Relaxed surfaces of UPt3 (P63/mmc)

Miller indices refer to the conventional cell with roughly a = 5.7 Å, c = 4.9 Å. A slab's termination, or an adsorbate's site, needn't be the most stable one. Unless it was free, the lattice is the bulk crystal's, which may come from another functional.

A (0001) slab (18 Pt and 6 U atoms, net moment 8.3 μB), relaxed in PBEsol:
24
Lattice="5.6705 0 0 -2.8353 4.9108 0 0 0 27.8203" pbc="T T F"
U 0 3.274 7.749
Pt 1.429 0.825 7.812
Pt 4.241 0.825 7.812
Pt 2.835 3.261 7.812
Pt 0 1.626 10.223
U 2.835 1.637 10.191
Pt -1.427 4.098 10.223
Pt 1.427 4.098 10.223
Pt 1.408 0.813 12.689
Pt 4.262 0.813 12.689
U 0 3.274 12.652
Pt 2.835 3.285 12.689
Pt 0 1.626 15.132
Pt -1.427 4.098 15.132
Pt 1.427 4.098 15.132
U 2.835 1.637 15.168
Pt 1.408 0.813 17.597
Pt 4.262 0.813 17.597
U 0 3.274 17.629
Pt 2.835 3.285 17.597
Pt 0 1.65 20.008
Pt -1.406 4.086 20.008
Pt 1.406 4.086 20.008
U 2.835 1.637 20.071

A (10-10) slab (18 Pt and 6 U atoms, net moment 7.5 μB), relaxed in PBEsol:
24
Lattice="4.9601 0 0 0 5.6705 0 0 0 28.5286" pbc="T T F"
Pt 3.72 1.397 7.834
Pt 3.72 4.274 7.834
U 1.24 2.835 8.449
Pt 1.24 0 8.485
U 3.72 0 10.152
Pt 3.72 2.835 10.258
Pt 1.24 1.438 10.993
Pt 1.24 4.233 10.993
Pt 3.72 1.419 12.635
Pt 3.72 4.252 12.635
U 1.24 0 13.432
Pt 1.24 2.835 13.429
Pt 3.72 0 15.099
U 3.72 2.835 15.097
Pt 1.24 1.417 15.894
Pt 1.24 4.254 15.894
Pt 3.72 1.398 17.536
Pt 3.72 4.273 17.536
Pt 1.24 0 18.27
U 1.24 2.835 18.376
Pt 3.72 2.835 20.044
U 3.72 0 20.08
Pt 1.24 1.438 20.695
Pt 1.24 4.232 20.695

A (10-13) slab (42 Pt and 14 U atoms, net moment 18.9 μB), relaxed in PBEsol:
56
Lattice="5.6705 0 0 2.8353 15.545 0 0 0 26.1359" pbc="T T F"
U 5.671 14.361 7.934
Pt 2.835 14.341 8.036
Pt 1.387 5.151 8.509
Pt 4.283 5.151 8.509
Pt 4.236 12.057 8.638
Pt 7.105 12.057 8.638
Pt 5.671 2.837 9.022
U 2.835 2.965 9.04
U 2.835 9.748 9.288
Pt 5.671 9.784 9.39
Pt 1.424 0.594 9.636
Pt 4.247 0.594 9.636
Pt 1.441 7.502 10.066
Pt 4.23 7.502 10.066
Pt 5.671 13.654 10.646
U 2.835 13.71 10.666
U 5.671 5.136 10.896
Pt 2.835 5.185 10.987
Pt 4.253 11.323 11.423
Pt 7.088 11.323 11.423
Pt 1.412 2.792 11.637
Pt 4.258 2.792 11.637
U 5.671 8.99 12.144
Pt 2.835 8.961 12.151
U 2.835 0.455 12.324
Pt 5.671 0.491 12.378
Pt 1.427 6.666 12.939
Pt 4.243 6.666 12.939
Pt 4.263 13.627 13.197
Pt 7.078 13.627 13.197
U 2.835 4.293 13.812
Pt 5.671 4.257 13.758
U 2.835 11.303 13.992
Pt 5.671 11.332 13.985
Pt 1.412 1.956 14.499
Pt 4.258 1.956 14.499
Pt 4.253 8.97 14.713
Pt 7.088 8.97 14.713
Pt 5.671 15.108 15.148
U 2.835 15.157 15.239
Pt 2.835 6.639 15.49
U 5.671 6.583 15.47
Pt 4.276 12.791 16.07
Pt 7.065 12.791 16.07
Pt 1.424 4.155 16.5
Pt 4.247 4.155 16.5
Pt 2.835 10.509 16.745
U 5.671 10.545 16.848
U 2.835 1.783 17.096
Pt 5.671 1.911 17.114
Pt 4.27 8.236 17.498
Pt 7.071 8.236 17.498
Pt 4.223 15.142 17.627
Pt 7.118 15.142 17.627
Pt 5.671 5.953 18.1
U 2.835 5.932 18.202
